Relaxed point defects in ZrSi2O6 (C2/c)

Each is one defect in a periodic cell, named by the atoms that it adds and removes. Nearby atoms may have rearranged, and its site needn't be the most stable one. Unless it was free, the lattice is the bulk crystal's, which may come from another functional.

One interstitial He atom (HeO12Si4Zr2), relaxed in r2SCAN with the lattice free:
19
Lattice="-1.7274 0 5.1074 -8.4027 -4.6125 10.1863 16.8053 0 -20.3726" pbc="T T T"
Si 11.602 -0.734 -13.941
O 13.147 -0.578 -13.372
O 10.666 -0.031 -12.817
O 9.795 0 -10.272
O 9.377 -2.257 -9.017
Zr 7.876 -3.531 -8.863
O 5.609 -4.039 -5.739
O 5.087 -0.031 -4.909
Si 4.15 -0.734 -3.785
O 4.647 -2.257 -3.602
O 4.23 0 -2.347
O 1.833 -2.373 -1.357
Si 2.334 -3.897 -1.198
O 0.878 -0.578 0.754
He -0.527 -2.703 1.323
Zr -1.39 -1.088 3.877
O -2.887 -2.373 4.003
O -6.662 -4.039 8.385
Si -5.115 -3.897 8.951

N in place of one O atom (NO47Si16Zr8, charge +1, atomic moments summing to 1.4 μB), loosely relaxed in r2SCAN:
72
Lattice="-9.9006 0 0.0098 -1.7624 9.2017 5.076 1.7624 9.2017 -5.076" pbc="T T T"
O -4.703 9.212 -4.863
O -7.185 8.602 -4.346
Si -1.625 8.468 -3.853
Si -5.638 8.465 -3.767
Zr 1.313 10.28 -3.79
O -5.142 6.929 -3.639
O -0.172 11.557 -3.584
O -0.085 8.606 -3.266
O -2.579 9.19 -2.76
O -0.632 4.583 -2.319
O -5.575 9.178 -2.32
O -0.596 13.803 -2.287
O -3.11 5.194 -1.803
O -8.059 9.792 -1.802
O -3.111 14.394 -1.803
O -7.945 6.862 -1.46
O -2.994 11.445 -1.477
Si -7.368 14.645 -1.464
Si -7.445 5.35 -1.283
Zr 0.437 8.114 -1.275
Si -2.513 9.913 -1.322
Zr -4.49 12.688 -1.274
Zr -4.493 3.519 -1.206
Si -1.563 5.326 -1.217
Si -6.514 9.918 -1.222
Si -1.577 14.546 -1.22
O -6.024 2.268 -1.088
O -1.061 6.849 -1.078
O -6.016 11.448 -1.071
O -1.06 16.065 -1.069
O -5.904 5.203 -0.711
O -0.973 9.776 -0.733
O -5.925 14.408 -0.74
O -8.391 4.577 -0.226
O -3.464 9.197 -0.221
N -8.31 13.803 -0.207
O -1.509 4.611 0.229
O -6.456 9.193 0.22
O -1.481 13.822 0.224
O -8.949 8.603 0.728
O -3.983 13.216 0.71
O -3.985 4.012 0.767
O -8.834 11.52 1.034
O -8.83 2.324 1.084
O -3.898 6.953 1.089
O -3.885 16.141 1.071
Si -8.311 3.836 1.199
Si -3.41 8.481 1.222
Si -2.437 3.878 1.338
Zr -5.398 5.694 1.287
Si -7.407 8.47 1.317
Zr -0.478 10.241 1.256
Si -2.443 13.075 1.31
Zr -5.37 14.887 1.293
O -1.933 11.553 1.443
Si -8.327 12.983 1.375
O -6.921 6.939 1.487
O -6.79 3.995 1.818
O -1.865 8.622 1.811
O -6.781 13.183 1.839
O -9.277 4.629 2.254
O -4.341 9.224 2.322
O -9.291 13.799 2.353
O -7.346 9.203 2.754
O -9.832 9.809 3.259
O -9.723 6.911 3.588
O -4.768 11.464 3.637
Zr -1.369 8.181 3.815
Si -8.288 9.939 3.849
Si -4.281 9.936 3.767
O -2.737 9.803 4.356
O -5.218 9.191 4.859

N in place of one O atom (NO47Si16Zr8, charge +3), loosely relaxed in r2SCAN:
72
Lattice="-9.9006 0 0.0098 -1.7624 9.2017 5.076 1.7624 9.2017 -5.076" pbc="T T T"
O -4.764 9.22 -4.85
O -7.267 8.673 -4.378
Zr 0.895 9.974 -4.058
Si -1.645 8.424 -3.758
Si -5.716 8.452 -3.781
N -7.434 11.552 -3.685
O -5.227 6.929 -3.636
O -0.286 11.431 -3.536
O -0.126 8.463 -3.015
O -2.606 9.271 -2.766
O -7.52 10.974 -2.583
O -0.604 4.716 -2.287
O -5.644 9.142 -2.306
O -0.625 13.764 -2.326
O -3.165 5.127 -1.789
O -3.073 14.463 -1.844
O -2.846 11.586 -1.465
O -8.118 6.718 -1.351
Si -2.461 10.052 -1.369
Zr -4.584 3.492 -1.273
Si -7.53 5.215 -1.309
Si -7.445 14.616 -1.267
Si -1.526 14.589 -1.254
Si -1.653 5.211 -1.157
Zr -4.402 12.835 -1.188
O -1.011 16.122 -1.211
O -6.067 2.226 -1.092
Zr 0.242 7.866 -1.028
O -1.292 6.754 -0.793
Si -5.418 9.68 -0.811
O -5.513 11.262 -0.756
O -5.995 5.138 -0.706
O -1.027 9.719 -0.684
O -5.918 14.363 -0.699
O -3.715 9.317 -0.335
O -8.437 4.364 -0.229
O -8.434 13.906 -0.21
O -1.534 4.359 0.202
O -1.483 13.974 0.234
O -6.314 8.94 0.261
O -4.049 3.954 0.745
O -8.883 8.64 0.727
O -3.942 13.319 0.768
O -3.934 6.956 0.879
O -8.803 11.573 0.942
O -3.975 16.173 1.081
Zr -5.395 5.665 1.243
Si -3.42 8.434 1.169
Si -8.363 13.103 1.191
Si -8.331 4.012 1.314
Zr -10.318 10.395 1.253
Si -2.39 13.207 1.335
Zr -5.464 14.864 1.318
Si -2.523 3.774 1.352
Si -7.374 8.37 1.361
O -1.891 11.672 1.447
O -6.997 6.808 1.531
O -1.881 8.639 1.654
O -6.84 13.228 1.817
O -6.823 3.951 1.882
O -9.323 4.741 2.326
O -4.387 9.125 2.27
O -9.348 13.741 2.313
O -7.29 9.133 2.788
O -9.802 9.799 3.189
O -4.869 11.4 3.543
O -9.617 6.959 3.616
Si -4.242 9.947 3.64
Zr -11.161 8.152 3.664
Si -8.278 9.897 3.83
O -2.63 9.932 4.069
O -4.78 9.236 5.037

N in place of one O atom (NO47Si16Zr8, charge +2, atomic moments summing to 0.7 μB), loosely relaxed in r2SCAN:
72
Lattice="-9.9006 0 0.0098 -1.7624 9.2017 5.076 1.7624 9.2017 -5.076" pbc="T T T"
O -4.668 9.18 -4.865
O -7.159 8.689 -4.367
Si -1.69 8.438 -3.852
Si -5.622 8.394 -3.822
Zr 1.155 10.08 -3.781
O -5.199 6.854 -3.704
O -0.094 11.559 -3.611
O -0.138 8.543 -3.236
N -6.898 11.555 -3.167
O -2.597 9.227 -2.768
O -0.632 4.68 -2.318
O -5.552 8.99 -2.302
O -0.582 13.773 -2.31
O -6.291 11.426 -1.913
O -3.149 5.155 -1.782
O -8.112 9.563 -1.845
O -3.039 14.45 -1.827
O -3.116 11.431 -1.464
Si -6.584 9.775 -1.375
Si -7.522 5.178 -1.275
O -8.14 6.663 -1.315
Si -2.532 9.92 -1.315
Zr -4.323 12.939 -1.296
Zr -4.515 3.473 -1.246
Si -1.613 5.342 -1.206
Zr 0.358 8.034 -1.175
Si -7.452 14.616 -1.245
Si -1.475 14.563 -1.221
O -0.98 16.079 -1.094
O -6.054 2.276 -0.98
O -1.219 6.891 -1.018
O -5.966 5.156 -0.71
O -0.985 9.816 -0.738
O -5.917 14.302 -0.699
O -8.399 4.271 -0.2
O -3.467 9.195 -0.214
O -8.412 13.837 -0.203
O -1.476 4.589 0.212
O -6.437 9.581 0.198
O -1.492 13.84 0.216
O -3.966 3.993 0.74
O -8.866 8.667 0.716
O -3.961 13.226 0.721
O -3.719 6.906 1.033
O -8.798 11.542 0.996
O -3.955 16.124 1.095
Zr -5.305 5.778 1.169
Si -3.323 8.457 1.211
Si -8.343 13.066 1.222
Si -2.419 3.874 1.314
O -6.679 7.177 1.311
Si -7.309 8.659 1.275
Zr -10.327 10.332 1.254
Si -2.413 13.119 1.34
Zr -5.42 14.829 1.323
Si -8.268 4.037 1.37
O -1.913 11.6 1.494
O -1.785 8.645 1.782
O -6.811 13.174 1.832
O -6.735 4.231 1.864
O -9.291 4.833 2.308
O -4.303 9.129 2.318
O -9.323 13.726 2.334
O -7.273 9.306 2.746
O -9.791 9.834 3.254
O -4.794 11.404 3.589
O -9.627 6.958 3.716
Si -4.282 9.886 3.741
Zr -11.177 8.177 3.766
Si -8.259 9.951 3.862
O -2.731 9.787 4.35
O -5.201 9.155 4.86

N in place of one O atom (NO95Si32Zr16, charge -1), relaxed in r2SCAN:
144
Lattice="11.663 0 -5.0858 8.1382 -9.2017 5.0661 -8.1382 -9.2017 -5.0661" pbc="T T T"
O 4.512 -9.794 -9.428
Zr 3.102 -8.117 -8.804
O 1.662 -9.818 -8.375
O -0.821 -9.203 -7.826
O 6.127 -9.198 -7.382
O 8.569 -13.206 -6.897
N 3.548 -8.588 -6.883
O 8.575 -4.005 -6.899
O 3.719 -11.572 -6.536
O 8.684 -6.936 -6.546
Si 4.207 -13.085 -6.382
Zr 2.28 -10.21 -6.386
Si -0.752 -8.486 -6.382
Si 9.166 -8.463 -6.39
Zr 7.169 -14.884 -6.345
Si 5.117 -8.474 -6.301
Zr 7.157 -5.688 -6.346
O 0.691 -11.502 -6.175
O 5.711 -6.964 -6.117
O 5.751 -13.225 -5.796
O 0.772 -8.613 -5.783
O 5.749 -4.01 -5.801
O 3.27 -13.829 -5.284
O -1.706 -9.209 -5.282
O 8.232 -9.194 -5.285
O 3.265 -4.605 -5.283
O 10.168 -13.788 -4.873
O 10.174 -4.6 -4.873
O -4.677 -9.192 -4.846
O 5.255 -9.201 -4.841
O 7.684 -14.38 -4.364
O 12.635 -9.794 -4.363
O 7.688 -5.188 -4.356
O 2.737 -9.802 -4.326
O 12.753 -16.047 -4.053
O -2.119 -11.458 -3.988
O 7.777 -11.449 -4.006
O 12.736 -6.862 -4.018
O 2.824 -6.847 -3.979
O 7.747 -2.246 -4.036
Si 13.235 -14.535 -3.864
Si 8.279 -9.926 -3.85
Si 13.236 -5.338 -3.857
Si 8.266 -0.727 -3.865
Si 3.332 -14.539 -3.838
Si 9.226 -14.536 -3.777
Zr 6.274 -12.721 -3.813
Si -1.621 -9.932 -3.843
Si 4.285 -9.925 -3.767
Zr 1.342 -8.14 -3.828
Zr 11.228 -8.121 -3.815
Si -0.668 -5.341 -3.764
Si 3.325 -5.327 -3.84
Si 9.227 -5.32 -3.767
Zr 6.275 -3.523 -3.813
Si -5.622 -9.916 -3.734
O 9.693 -16.055 -3.628
O 4.781 -11.456 -3.599
O -5.113 -11.446 -3.597
O -0.164 -6.86 -3.614
O 9.736 -6.844 -3.611
O 4.765 -2.255 -3.612
O 4.874 -14.398 -3.257
O -0.082 -9.792 -3.257
O 9.822 -9.791 -3.263
O 4.867 -5.189 -3.258
O 12.29 -13.806 -2.759
O 12.29 -4.623 -2.752
O 2.393 -13.795 -2.742
O -2.559 -9.2 -2.738
O 7.344 -9.195 -2.746
O 2.387 -4.581 -2.746
O -0.608 -13.793 -2.33
O 9.287 -13.789 -2.343
O 4.345 -9.203 -2.318
O 14.232 -9.206 -2.338
O -0.607 -4.612 -2.325
O 9.285 -4.586 -2.334
O 6.803 -13.21 -1.821
O 1.854 -8.604 -1.816
O 11.753 -8.609 -1.823
O 6.802 -4.001 -1.827
O 6.881 -16.161 -1.468
O 11.838 -11.556 -1.473
O 1.96 -11.533 -1.471
O 6.898 -6.945 -1.466
O 16.801 -6.947 -1.486
O 1.939 -2.335 -1.453
Zr 5.399 -14.881 -1.269
Si 2.458 -13.057 -1.308
Si 12.347 -13.08 -1.32
Zr 0.455 -10.27 -1.275
Zr 10.345 -10.279 -1.272
Si 7.4 -8.467 -1.308
Si 17.305 -8.474 -1.317
Zr 5.403 -5.667 -1.272
Si 2.445 -3.853 -1.305
Si 3.391 -17.67 -1.219
Si -1.552 -13.066 -1.227
Si 8.344 -13.07 -1.238
Si 3.396 -8.462 -1.234
Si 13.295 -8.471 -1.237
Si -1.549 -3.873 -1.228
Si 8.35 -3.815 -1.243
O 3.895 -16.145 -1.074
O -1.046 -11.543 -1.076
O 8.843 -11.545 -1.077
O 13.8 -6.95 -1.085
O 3.901 -6.939 -1.075
O -1.048 -2.354 -1.072
O 3.998 -13.202 -0.723
O -0.954 -8.607 -0.717
O 8.942 -8.606 -0.724
O 3.989 -3.999 -0.723
O 1.512 -13.768 -0.202
O 6.458 -9.2 -0.21
O 16.326 -9.192 -0.238
O 1.51 -4.602 -0.207
O 8.406 -13.802 0.199
O 3.452 -9.186 0.21
O 13.347 -9.2 0.202
O 8.406 -4.567 0.193
O 5.927 -14.396 0.72
O 10.867 -9.793 0.716
O 5.927 -5.181 0.714
O 6.021 -11.453 1.069
O 10.967 -6.861 1.083
Si 6.516 -9.927 1.231
Zr 4.521 -12.725 1.273
Si 2.515 -9.927 1.306
Si 12.407 -9.933 1.304
Zr 9.458 -8.125 1.273
Si 7.473 -5.308 1.29
Zr 4.511 -3.517 1.268
O 7.977 -6.832 1.444
O 3.023 -11.448 1.459
O 3.114 -14.384 1.814
O 8.056 -9.784 1.814
O 3.113 -5.196 1.814
O 5.562 -9.196 2.319
O 12.467 -9.203 2.742
O 9.991 -8.604 3.256
Zr 8.567 -10.254 3.83
O 7.172 -8.635 4.335

N in place of one O atom (NO95Si32Zr16, atomic moments summing to 0.7 μB), relaxed in r2SCAN:
144
Lattice="11.663 0 -5.0858 8.1382 -9.2017 5.0661 -8.1382 -9.2017 -5.0661" pbc="T T T"
O 4.487 -9.786 -9.415
Zr 3.074 -8.092 -8.916
O 1.671 -9.806 -8.345
O -0.807 -9.199 -7.819
O 6.099 -9.231 -7.374
O 8.56 -13.21 -6.895
N 3.624 -8.623 -6.887
O 8.573 -3.999 -6.899
O 3.7 -11.553 -6.541
O 8.674 -6.939 -6.543
Si 4.207 -13.074 -6.384
Si -0.742 -8.473 -6.38
Si 9.169 -8.464 -6.386
Zr 7.154 -14.88 -6.345
Zr 2.188 -10.295 -6.342
Zr 7.182 -5.658 -6.348
Si 5.218 -8.468 -6.24
O 0.66 -11.553 -6.14
O 5.714 -6.946 -6.095
O 5.748 -13.21 -5.798
O 0.8 -8.612 -5.792
O 5.752 -4.006 -5.798
O 3.265 -13.805 -5.283
O -1.683 -9.203 -5.277
O 8.224 -9.197 -5.288
O 3.268 -4.607 -5.286
O 10.163 -13.795 -4.87
O 10.169 -4.597 -4.869
O -4.693 -9.191 -4.839
O 5.279 -9.198 -4.8
O 7.677 -14.387 -4.357
O 2.746 -9.791 -4.35
O 12.629 -9.798 -4.355
O 7.688 -5.183 -4.356
O 12.724 -16.035 -4.048
O -2.13 -11.454 -3.99
O 7.773 -11.451 -4.004
O 2.828 -6.859 -4.008
O 12.728 -6.86 -4.006
O 7.757 -2.255 -4.011
Si 13.232 -14.521 -3.863
Si 13.228 -5.336 -3.855
Si 8.271 -0.735 -3.855
Si 3.327 -14.531 -3.843
Si 9.215 -14.516 -3.769
Zr 6.272 -12.722 -3.807
Si -1.621 -9.932 -3.838
Si 4.281 -9.934 -3.751
Si 8.279 -9.929 -3.848
Zr 1.329 -8.132 -3.802
Zr 11.226 -8.125 -3.808
Si -0.674 -5.333 -3.763
Si 3.326 -5.335 -3.847
Si 9.226 -5.328 -3.767
Zr 6.265 -3.527 -3.804
Si -5.636 -9.933 -3.745
O 9.71 -16.042 -3.609
O -5.133 -11.457 -3.602
O 4.766 -11.464 -3.602
O -0.167 -6.855 -3.61
O 9.728 -6.852 -3.616
O 4.765 -2.256 -3.607
O 4.869 -14.397 -3.258
O -0.079 -9.796 -3.253
O 9.821 -9.795 -3.262
O 4.865 -5.2 -3.259
O 12.288 -13.8 -2.756
O 12.285 -4.605 -2.755
O 2.387 -13.792 -2.746
O -2.561 -9.196 -2.738
O 7.344 -9.198 -2.745
O 2.383 -4.604 -2.747
O -0.62 -13.809 -2.321
O 9.282 -13.789 -2.331
O 4.329 -9.215 -2.307
O 14.228 -9.207 -2.327
O -0.611 -4.607 -2.322
O 9.28 -4.604 -2.326
O 6.798 -13.206 -1.817
O 1.846 -8.607 -1.809
O 11.748 -8.608 -1.817
O 6.789 -4.026 -1.819
O 6.896 -16.15 -1.467
O 1.955 -11.533 -1.467
O 11.841 -11.549 -1.468
O 16.787 -6.956 -1.481
O 6.894 -6.949 -1.462
O 1.944 -2.35 -1.459
Zr 5.396 -14.881 -1.269
Si 2.454 -13.057 -1.311
Si 12.349 -13.071 -1.317
Zr 0.445 -10.277 -1.262
Zr 10.343 -10.277 -1.27
Si 7.4 -8.47 -1.308
Si 17.282 -8.483 -1.337
Zr 5.389 -5.684 -1.269
Si 2.445 -3.874 -1.307
Si 3.388 -17.671 -1.217
Si -1.561 -13.07 -1.225
Si 8.337 -13.063 -1.23
Si 3.385 -8.472 -1.218
Si 13.288 -8.471 -1.229
Si -1.55 -3.87 -1.224
Si 8.327 -3.878 -1.23
O 3.894 -16.148 -1.067
O -1.056 -11.548 -1.071
O 8.838 -11.54 -1.074
O 3.884 -6.948 -1.069
O 13.791 -6.948 -1.079
O -1.051 -2.348 -1.07
O 3.994 -13.203 -0.726
O -0.955 -8.607 -0.714
O 8.941 -8.605 -0.72
O 3.985 -4.011 -0.721
O 1.508 -13.775 -0.207
O 6.456 -9.206 -0.213
O 16.342 -9.208 -0.23
O 1.503 -4.609 -0.209
O 8.403 -13.796 0.206
O 3.446 -9.195 0.223
O 13.347 -9.197 0.211
O 8.395 -4.613 0.206
O 5.922 -14.396 0.72
O 10.865 -9.793 0.721
O 5.912 -5.199 0.723
O 6.02 -11.46 1.066
O 10.96 -6.852 1.073
Si 6.517 -9.936 1.224
Zr 4.516 -12.721 1.261
Si 2.506 -9.933 1.318
Si 12.405 -9.933 1.309
Zr 9.461 -8.123 1.269
Si 7.453 -5.339 1.308
Zr 4.51 -3.523 1.267
O 3.015 -11.455 1.468
O 7.955 -6.862 1.467
O 3.11 -14.389 1.814
O 8.056 -9.798 1.813
O 3.105 -5.195 1.817
O 5.557 -9.208 2.31
O 12.465 -9.207 2.75
O 9.986 -8.607 3.26
Zr 8.584 -10.278 3.804
O 7.163 -8.625 4.319
